Relaxed structures from a DFT study of Sn on Si's site at the 90° Shockley partial in Si (Fd-3m)

They can include metastable forms and reference structures, such as a clean host or a free molecule. Learned potentials proposed many of the starting structures, and made any amorphous part.

The defect in the dipole's cell (Si575Sn, charge +2), relaxed in r2SCAN:
576
Lattice="18.8433 -18.9121 -0.0004 21.0148 18.9121 -0.0003 0 0 15.3992" pbc="T T T"
Si 23.079 -12.992 0.048
Si 18.668 -12.201 0.044
Si 25.255 -12.159 0.038
Si 11.928 -9.844 0.035
Si 18.635 -9.838 -0.001
Si 14.166 -9.046 0.002
Si 9.706 -5.784 0.05
Si 30.718 5.803 0.048
Si 21.789 9.852 -0.001
Si 28.495 9.866 0.034
Si 15.172 12.165 0.035
Si 21.757 12.215 0.044
Si 17.345 13.002 0.047
Si 21.004 -16.151 0.109
Si 16.554 -15.347 0.097
Si 16.451 -12.985 0.052
Si 7.477 -6.649 0.055
Si 9.695 -3.37 0.071
Si 31.8 -2.913 0.114
Si 5.07 -2.748 0.114
Si 35.354 2.761 0.111
Si 8.646 2.894 0.132
Si 30.729 3.386 0.067
Si 4.342 3.566 0.107
Si 32.948 6.669 0.054
Si 23.972 13.001 0.053
Si 17.241 15.358 0.105
Si 23.87 15.362 0.099
Si 19.421 16.164 0.108
Si 37.942 -0.39 0.201
Si 2.482 0.404 0.201
Si 4.737 -0.393 0.267
Si 35.683 0.404 0.267
Si 31.398 -0.629 0.49
Si 9.088 0.617 0.536
Si 29.143 -0.679 1.273
Si 11.357 0.626 1.423
Si 15.739 -0.397 1.687
Si 22.384 -0.38 1.733
Si 17.999 0.395 1.747
Si 24.635 0.412 1.671
Si 26.372 -5.921 1.838
Si 26.434 -3.58 1.795
Si 13.147 -3.472 1.823
Si 19.894 -3.539 1.821
Si 28.661 -2.922 1.756
Si 15.446 -2.742 1.816
Si 22.127 -2.735 1.809
Si 18.286 2.745 1.81
Si 24.979 2.757 1.823
Si 11.775 2.907 1.781
Si 27.277 3.527 1.814
Si 13.99 3.593 1.797
Si 20.521 3.551 1.821
Si 14.054 5.932 1.84
Si 15.29 -9.834 1.931
Si 21.944 -9.842 1.918
Si 28.519 -9.799 1.863
Si 17.521 -9.054 1.918
Si 24.142 -9.037 1.906
Si 30.741 -6.793 1.858
Si 17.555 -6.689 1.874
Si 24.164 -6.691 1.863
Si 13.084 -5.852 1.879
Si 19.786 -5.901 1.863
Si 20.634 5.912 1.866
Si 27.333 5.899 1.866
Si 16.26 6.701 1.862
Si 22.866 6.704 1.874
Si 9.685 6.797 1.859
Si 16.284 9.046 1.906
Si 22.902 9.069 1.919
Si 11.906 9.804 1.863
Si 18.48 9.854 1.918
Si 25.131 9.855 1.931
Si 17.69 -16.139 2.03
Si 19.892 -15.349 2.025
Si 13.088 -13.01 1.985
Si 19.781 -12.991 1.975
Si 15.315 -12.207 1.971
Si 21.982 -12.199 1.966
Si 10.816 -9.017 1.961
Si 10.827 -6.615 1.962
Si 32.922 -5.989 1.966
Si 6.321 -5.884 1.986
Si 32.865 -3.66 2.039
Si 6.246 -3.512 2.026
Si 34.989 -2.755 2.04
Si 8.467 -2.648 2.032
Si 31.954 2.663 2.029
Si 5.437 2.767 2.043
Si 34.177 3.527 2.022
Si 7.568 3.659 2.043
Si 7.505 5.99 1.97
Si 29.599 6.644 1.959
Si 29.611 9.046 1.96
Si 18.443 12.211 1.966
Si 25.109 12.225 1.972
Si 20.643 13.004 1.975
Si 20.533 15.363 2.025
Si 22.734 16.154 2.032
Si 1.409 -0.397 2.119
Si 39.017 0.412 2.118
Si 34.611 -0.407 2.217
Si 5.805 0.42 2.215
Si 8.085 -0.313 2.396
Si 32.323 0.32 2.391
Si 12.371 -0.307 3.417
Sn 28.042 0.336 3.387
Si 25.586 -0.447 3.6
Si 14.663 0.404 3.587
Si 29.653 -3.743 3.729
Si 23.176 -3.552 3.74
Si 16.55 -3.536 3.747
Si 18.81 -2.75 3.743
Si 25.391 -2.78 3.716
Si 12.024 -2.647 3.74
Si 19.077 -0.397 3.679
Si 21.33 0.411 3.679
Si 14.998 2.747 3.715
Si 21.61 2.763 3.744
Si 17.219 3.537 3.738
Si 23.869 3.555 3.747
Si 10.773 3.755 3.731
Si 18.631 -9.842 3.849
Si 25.224 -9.823 3.837
Si 20.845 -9.055 3.838
Si 27.423 -9.047 3.789
Si 14.199 -6.659 3.809
Si 20.872 -6.697 3.794
Si 27.426 -6.726 3.769
Si 29.648 -6.049 3.768
Si 16.451 -5.899 3.794
Si 23.084 -5.903 3.783
Si 28.434 2.845 3.761
Si 17.326 5.895 3.783
Si 23.974 5.919 3.796
Si 10.778 6.06 3.773
Si 12.999 6.736 3.769
Si 19.54 6.699 3.794
Si 26.227 6.689 3.81
Si 13.003 9.056 3.791
Si 19.574 9.06 3.838
Si 15.201 9.831 3.835
Si 21.789 9.853 3.849
Si 16.554 -15.347 3.947
Si 16.45 -12.986 3.902
Si 23.079 -12.991 3.898
Si 18.666 -12.203 3.894
Si 25.255 -12.158 3.887
Si 11.936 -9.829 3.886
Si 14.173 -9.037 3.852
Si 7.477 -6.651 3.905
Si 9.707 -5.785 3.9
Si 9.696 -3.371 3.921
Si 30.766 3.444 3.923
Si 30.738 5.841 3.9
Si 32.963 6.692 3.905
Si 26.257 9.068 3.852
Si 28.496 9.864 3.886
Si 15.171 12.165 3.888
Si 21.757 12.215 3.894
Si 17.345 13.003 3.897
Si 23.973 13.002 3.903
Si 23.871 15.363 3.949
Si 21.004 -16.151 3.958
Si 31.785 -2.894 3.976
Si 5.07 -2.748 3.964
Si 37.946 -0.389 4.048
Si 35.354 2.763 3.96
Si 8.646 2.894 3.981
Si 4.342 3.567 3.956
Si 17.24 15.359 3.956
Si 19.421 16.164 3.958
Si 4.738 -0.393 4.116
Si 2.482 0.403 4.05
Si 35.69 0.407 4.113
Si 31.362 -0.622 4.404
Si 9.088 0.617 4.386
Si 11.357 0.626 5.273
Si 29.143 -0.681 5.403
Si 15.739 -0.397 5.536
Si 22.384 -0.382 5.614
Si 18 0.394 5.598
Si 24.633 0.412 5.563
Si 11.775 2.907 5.631
Si 13.99 3.593 5.647
Si 28.519 -9.798 5.712
Si 30.739 -6.788 5.708
Si 17.555 -6.689 5.725
Si 24.161 -6.695 5.714
Si 13.084 -5.852 5.73
Si 19.787 -5.901 5.716
Si 26.368 -5.926 5.69
Si 26.428 -3.588 5.653
Si 13.147 -3.472 5.673
Si 19.895 -3.54 5.674
Si 28.654 -2.939 5.651
Si 15.446 -2.742 5.666
Si 22.128 -2.737 5.664
Si 18.287 2.744 5.66
Si 24.975 2.759 5.664
Si 27.269 3.533 5.696
Si 20.521 3.551 5.671
Si 14.054 5.931 5.69
Si 20.634 5.912 5.715
Si 27.333 5.901 5.747
Si 16.26 6.701 5.712
Si 22.866 6.704 5.725
Si 9.686 6.798 5.708
Si 11.905 9.808 5.711
Si 13.092 -13.006 5.836
Si 19.781 -12.992 5.825
Si 15.318 -12.204 5.822
Si 21.981 -12.2 5.816
Si 15.292 -9.832 5.782
Si 21.942 -9.844 5.768
Si 17.523 -9.053 5.769
Si 10.816 -9.016 5.813
Si 24.14 -9.04 5.757
Si 10.827 -6.615 5.814
Si 32.92 -5.983 5.817
Si 6.321 -5.884 5.836
Si 7.505 5.991 5.819
Si 29.599 6.646 5.816
Si 16.284 9.046 5.756
Si 29.611 9.047 5.814
Si 22.902 9.069 5.77
Si 18.48 9.854 5.767
Si 25.132 9.854 5.782
Si 18.444 12.211 5.815
Si 25.109 12.225 5.822
Si 20.643 13.004 5.825
Si 17.69 -16.139 5.88
Si 19.892 -15.35 5.875
Si 32.858 -3.651 5.892
Si 6.246 -3.512 5.875
Si 34.988 -2.752 5.891
Si 8.468 -2.648 5.882
Si 31.965 2.674 5.884
Si 5.437 2.767 5.892
Si 34.186 3.533 5.875
Si 7.568 3.66 5.893
Si 20.534 15.363 5.875
Si 22.735 16.154 5.882
Si 1.41 -0.397 5.969
Si 39.018 0.412 5.968
Si 34.635 -0.402 6.067
Si 5.806 0.421 6.064
Si 8.085 -0.313 6.245
Si 32.362 0.336 6.247
Si 12.371 -0.307 7.266
Si 28.053 0.317 7.293
Si 25.753 -0.394 7.438
Si 14.664 0.403 7.437
Si 19.067 -0.398 7.534
Si 21.315 0.412 7.54
Si 27.421 -9.052 7.639
Si 20.882 -6.687 7.645
Si 27.423 -6.733 7.621
Si 29.649 -6.074 7.631
Si 16.448 -5.902 7.645
Si 23.097 -5.886 7.634
Si 29.653 -3.776 7.598
Si 16.547 -3.538 7.598
Si 23.2 -3.527 7.592
Si 18.806 -2.752 7.595
Si 25.422 -2.738 7.569
Si 12.024 -2.647 7.59
Si 14.998 2.746 7.564
Si 28.403 2.664 7.59
Si 21.609 2.764 7.595
Si 17.219 3.536 7.587
Si 23.872 3.553 7.596
Si 10.772 3.755 7.581
Si 17.327 5.894 7.632
Si 23.973 5.919 7.647
Si 10.778 6.06 7.622
Si 12.999 6.736 7.617
Si 19.54 6.699 7.643
Si 13.002 9.057 7.639
Si 23.079 -12.992 7.748
Si 18.669 -12.2 7.744
Si 25.254 -12.16 7.738
Si 11.928 -9.843 7.736
Si 18.635 -9.838 7.699
Si 25.223 -9.826 7.687
Si 14.166 -9.045 7.702
Si 20.85 -9.048 7.688
Si 14.195 -6.665 7.66
Si 26.221 6.702 7.671
Si 19.575 9.06 7.687
Si 26.254 9.077 7.709
Si 15.201 9.832 7.684
Si 21.789 9.852 7.699
Si 28.496 9.867 7.738
Si 15.171 12.167 7.736
Si 21.758 12.215 7.744
Si 17.345 13.003 7.746
Si 21.004 -16.151 7.808
Si 16.557 -15.345 7.798
Si 16.453 -12.983 7.753
Si 7.477 -6.649 7.757
Si 9.707 -5.784 7.751
Si 9.696 -3.37 7.771
Si 31.772 -2.886 7.823
Si 5.071 -2.748 7.813
Si 35.359 2.763 7.813
Si 8.646 2.895 7.831
Si 30.731 3.391 7.77
Si 4.342 3.566 7.806
Si 30.719 5.806 7.75
Si 32.949 6.671 7.755
Si 23.973 13.001 7.753
Si 17.241 15.358 7.804
Si 23.872 15.362 7.798
Si 19.422 16.163 7.808
Si 37.952 -0.389 7.902
Si 2.483 0.404 7.9
Si 4.739 -0.392 7.966
Si 35.699 0.409 7.97
Si 31.335 -0.604 8.224
Si 9.087 0.618 8.235
Si 29.066 -0.613 9.138
Si 11.356 0.626 9.122
Si 15.736 -0.397 9.388
Si 22.411 -0.382 9.448
Si 24.675 0.408 9.386
Si 26.37 -5.922 9.54
Si 26.433 -3.583 9.501
Si 13.146 -3.474 9.523
Si 19.898 -3.538 9.523
Si 28.65 -2.899 9.484
Si 15.444 -2.743 9.517
Si 22.133 -2.734 9.512
Si 17.995 0.395 9.452
Si 18.286 2.745 9.511
Si 24.976 2.755 9.516
Si 11.775 2.907 9.48
Si 27.276 3.489 9.522
Si 13.99 3.592 9.496
Si 20.521 3.552 9.522
Si 14.055 5.93 9.538
Si 15.291 -9.835 9.631
Si 21.944 -9.842 9.618
Si 28.52 -9.8 9.563
Si 17.522 -9.054 9.619
Si 24.142 -9.037 9.606
Si 30.744 -6.801 9.564
Si 17.556 -6.689 9.575
Si 24.164 -6.691 9.564
Si 13.082 -5.854 9.58
Si 19.789 -5.9 9.565
Si 20.633 5.913 9.566
Si 27.339 5.871 9.58
Si 16.26 6.7 9.56
Si 22.864 6.704 9.575
Si 9.686 6.796 9.558
Si 16.285 9.044 9.603
Si 22.901 9.069 9.62
Si 11.908 9.798 9.565
Si 18.481 9.853 9.616
Si 25.13 9.859 9.636
Si 17.693 -16.138 9.731
Si 19.894 -15.348 9.725
Si 13.088 -13.012 9.685
Si 19.782 -12.99 9.675
Si 15.315 -12.206 9.671
Si 21.982 -12.198 9.666
Si 10.813 -9.021 9.662
Si 10.826 -6.618 9.663
Si 32.92 -5.982 9.664
Si 6.321 -5.883 9.687
Si 32.857 -3.648 9.734
Si 6.246 -3.511 9.726
Si 34.988 -2.757 9.738
Si 8.467 -2.648 9.732
Si 31.958 2.66 9.73
Si 5.437 2.767 9.742
Si 34.18 3.528 9.723
Si 7.568 3.659 9.743
Si 7.505 5.99 9.67
Si 29.597 6.636 9.663
Si 29.61 9.04 9.662
Si 18.445 12.21 9.664
Si 25.108 12.228 9.674
Si 20.644 13.004 9.674
Si 20.536 15.362 9.724
Si 22.736 16.155 9.73
Si 1.414 -0.397 9.819
Si 39.024 0.413 9.818
Si 34.624 -0.408 9.911
Si 5.805 0.421 9.915
Si 8.084 -0.313 10.096
Si 32.342 0.322 10.085
Si 12.367 -0.307 11.116
Si 28.043 0.32 11.111
Si 25.749 -0.391 11.289
Si 14.658 0.404 11.286
Si 29.652 -3.75 11.433
Si 16.549 -3.538 11.447
Si 23.203 -3.525 11.441
Si 18.809 -2.751 11.443
Si 25.425 -2.736 11.417
Si 12.022 -2.648 11.44
Si 19.079 -0.398 11.378
Si 21.335 0.41 11.378
Si 14.996 2.747 11.414
Si 28.398 2.661 11.441
Si 21.611 2.763 11.443
Si 17.218 3.537 11.437
Si 23.872 3.551 11.446
Si 10.772 3.754 11.431
Si 18.635 -9.838 11.549
Si 25.224 -9.824 11.537
Si 20.85 -9.047 11.537
Si 27.423 -9.049 11.489
Si 14.195 -6.665 11.509
Si 20.883 -6.686 11.494
Si 27.426 -6.729 11.469
Si 29.647 -6.055 11.47
Si 16.449 -5.902 11.494
Si 23.097 -5.884 11.483
Si 17.325 5.896 11.482
Si 23.974 5.915 11.495
Si 10.778 6.058 11.472
Si 13.001 6.729 11.468
Si 19.538 6.7 11.493
Si 26.227 6.682 11.509
Si 13.006 9.047 11.489
Si 19.573 9.061 11.538
Si 15.203 9.829 11.531
Si 21.788 9.853 11.549
Si 16.556 -15.346 11.647
Si 16.452 -12.984 11.602
Si 23.08 -12.991 11.598
Si 18.668 -12.2 11.593
Si 25.255 -12.159 11.588
Si 11.928 -9.845 11.585
Si 14.166 -9.046 11.552
Si 7.476 -6.652 11.605
Si 9.705 -5.786 11.6
Si 9.694 -3.372 11.62
Si 30.728 3.385 11.618
Si 30.717 5.801 11.599
Si 32.947 6.668 11.604
Si 26.257 9.064 11.552
Si 28.495 9.862 11.586
Si 15.175 12.163 11.58
Si 21.757 12.216 11.594
Si 17.348 13.001 11.594
Si 23.971 13.005 11.603
Si 23.87 15.365 11.649
Si 21.005 -16.15 11.659
Si 31.78 -2.888 11.673
Si 5.07 -2.747 11.664
Si 37.951 -0.39 11.746
Si 35.357 2.762 11.66
Si 8.646 2.894 11.681
Si 4.342 3.567 11.657
Si 17.245 15.356 11.65
Si 19.424 16.163 11.655
Si 4.738 -0.392 11.817
Si 2.483 0.404 11.752
Si 35.697 0.407 11.809
Si 31.338 -0.608 12.07
Si 9.087 0.617 12.086
Si 29.063 -0.615 12.949
Si 11.356 0.625 12.973
Si 15.735 -0.397 13.233
Si 24.674 0.409 13.24
Si 26.436 -3.582 13.35
Si 28.653 -2.898 13.331
Si 22.41 -0.382 13.298
Si 17.994 0.395 13.292
Si 11.775 2.907 13.331
Si 13.99 3.592 13.347
Si 28.52 -9.8 13.412
Si 30.745 -6.801 13.4
Si 17.556 -6.688 13.424
Si 24.165 -6.691 13.414
Si 13.082 -5.854 13.429
Si 19.789 -5.899 13.414
Si 26.371 -5.922 13.389
Si 13.145 -3.474 13.372
Si 19.898 -3.538 13.372
Si 15.444 -2.743 13.364
Si 22.133 -2.733 13.361
Si 18.286 2.745 13.359
Si 24.976 2.755 13.368
Si 27.275 3.491 13.374
Si 20.521 3.551 13.37
Si 14.055 5.929 13.391
Si 20.633 5.913 13.414
Si 27.338 5.872 13.43
Si 16.26 6.701 13.411
Si 22.865 6.703 13.423
Si 9.686 6.796 13.408
Si 11.908 9.798 13.408
Si 13.089 -13.012 13.534
Si 19.781 -12.991 13.525
Si 15.315 -12.206 13.521
Si 21.982 -12.199 13.516
Si 15.291 -9.834 13.481
Si 21.944 -9.842 13.468
Si 17.522 -9.053 13.468
Si 10.813 -9.022 13.511
Si 24.142 -9.037 13.456
Si 10.826 -6.618 13.512
Si 32.925 -5.993 13.509
Si 6.32 -5.883 13.535
Si 7.506 5.99 13.519
Si 29.596 6.635 13.511
Si 16.284 9.046 13.454
Si 29.61 9.039 13.511
Si 22.901 9.068 13.469
Si 18.48 9.854 13.467
Si 25.13 9.858 13.477
Si 18.444 12.211 13.515
Si 25.108 12.228 13.52
Si 20.643 13.005 13.525
Si 17.69 -16.139 13.58
Si 19.892 -15.349 13.575
Si 32.87 -3.663 13.576
Si 6.245 -3.512 13.575
Si 34.995 -2.759 13.584
Si 8.467 -2.648 13.582
Si 31.96 2.662 13.578
Si 5.437 2.767 13.592
Si 34.181 3.528 13.572
Si 7.568 3.659 13.593
Si 20.533 15.363 13.574
Si 22.734 16.155 13.582
Si 1.408 -0.397 13.67
Si 39.015 0.412 13.669
Si 34.634 -0.41 13.752
Si 5.805 0.421 13.765
Si 8.084 -0.313 13.946
Si 32.362 0.325 13.915
Si 28.047 0.322 14.924
Si 12.371 -0.307 14.966
Si 25.751 -0.393 15.141
Si 14.664 0.403 15.137
Si 19.066 -0.398 15.222
Si 21.313 0.413 15.217
Si 27.422 -9.05 15.338
Si 20.882 -6.687 15.344
Si 27.427 -6.73 15.318
Si 29.654 -6.071 15.311
Si 16.447 -5.902 15.343
Si 23.097 -5.885 15.332
Si 29.668 -3.772 15.266
Si 16.547 -3.538 15.295
Si 23.2 -3.526 15.289
Si 18.805 -2.752 15.291
Si 25.422 -2.737 15.263
Si 12.023 -2.647 15.289
Si 14.998 2.746 15.265
Si 28.401 2.662 15.291
Si 21.61 2.764 15.293
Si 17.219 3.537 15.287
Si 23.874 3.551 15.299
Si 10.773 3.755 15.281
Si 17.326 5.895 15.332
Si 23.973 5.918 15.345
Si 10.778 6.06 15.322
Si 12.999 6.735 15.318
Si 19.54 6.699 15.343
Si 26.221 6.701 15.349
Si 13.003 9.055 15.34
Si 25.224 -9.825 15.386
Si 20.85 -9.048 15.387
Si 14.194 -6.665 15.358
Si 19.574 9.06 15.388
Si 26.254 9.076 15.397
Si 15.201 9.831 15.383
